Relaxed surfaces of SbNaLi4Cs2Te2 (I4/mmm)

Miller indices refer to the conventional cell with roughly a = 4.8 Å, c = 23.1 Å. A slab's termination, or an adsorbate's site, needn't be the most stable one. Unless it was free, the lattice is the bulk crystal's, which may come from another functional.

A (001) slab (2 Cs, 4 Li, 1 Na, 1 Sb and 2 Te atoms), relaxed in r2SCAN+rVV10:
10
Lattice="4.7723 0 0 0 4.7723 0 0 0 25.3652" pbc="T T F"
Cs 0 0 7.926
Te 2.386 2.386 9.412
Li 2.386 0 10.955
Li 0 2.386 10.955
Sb 0 0 12.683
Na 2.386 2.386 12.683
Li 2.386 0 14.411
Li 0 2.386 14.411
Te 2.386 2.386 15.954
Cs 0 0 17.439

A (001) slab (4 Cs, 8 Li, 2 Na, 2 Sb and 4 Te atoms), relaxed in r2SCAN+rVV10 with the first 12 atoms held:
20
Lattice="4.7723 0 0 0 4.7723 0 0 0 36.8617" pbc="T T F"
Sb 0 0 12.683
Na 2.386 2.386 12.683
Li 2.386 0 14.315
Li 0 2.386 14.315
Te 2.386 2.386 15.796
Cs 0 0 17.175
Cs 2.386 2.386 19.687
Te 0 0 21.066
Li 2.386 0 22.546
Li 0 2.386 22.546
Na 0 0 24.179
Sb 2.386 2.386 24.179
Cs 0 0 7.916
Te 2.386 2.386 9.411
Li 2.386 0 10.948
Li 0 2.386 10.948
Li 2.386 0 25.913
Li 0 2.386 25.913
Te 0 0 27.45
Cs 2.386 2.386 28.946
